Relaxed crystal structures

TlCdCl3 (Pm-3m), relaxed in r2SCAN+rVV10:
{"group": "Pm-3m", "cell": {"a": 5.144}, "sites": [["Tl", "1a", 0, 0, 0], ["Cd", "1b", 0.5, 0.5, 0.5], ["Cl", "3c", 0, 0.5, 0.5]]}

TlPaS3 (Pm-3m), relaxed in r2SCAN+rVV10:
{"group": "Pm-3m", "cell": {"a": 5.215}, "sites": [["Tl", "1a", 0, 0, 0], ["Pa", "1b", 0.5, 0.5, 0.5], ["S", "3c", 0, 0.5, 0.5]]}

TlPaSe3 (Pm-3m), relaxed in r2SCAN+rVV10:
{"group": "Pm-3m", "cell": {"a": 5.445}, "sites": [["Tl", "1a", 0, 0, 0], ["Pa", "1b", 0.5, 0.5, 0.5], ["Se", "3c", 0, 0.5, 0.5]]}

YKrCl3 (Pm-3m), relaxed in r2SCAN+rVV10:
{"group": "Pm-3m", "cell": {"a": 5.275}, "sites": [["Kr", "1a", 0, 0, 0], ["Y", "1b", 0.5, 0.5, 0.5], ["Cl", "3c", 0, 0.5, 0.5]]}

TlHgCl3 (Pm-3m), relaxed in r2SCAN+rVV10:
{"group": "Pm-3m", "cell": {"a": 5.213}, "sites": [["Tl", "1a", 0, 0, 0], ["Hg", "1b", 0.5, 0.5, 0.5], ["Cl", "3c", 0, 0.5, 0.5]]}

TlCdCl3 (Pm-3m), relaxed in r2SCAN:
{"group": "Pm-3m", "cell": {"a": 5.183}, "sites": [["Tl", "1a", 0, 0, 0], ["Cd", "1b", 0.5, 0.5, 0.5], ["Cl", "3c", 0, 0.5, 0.5]]}
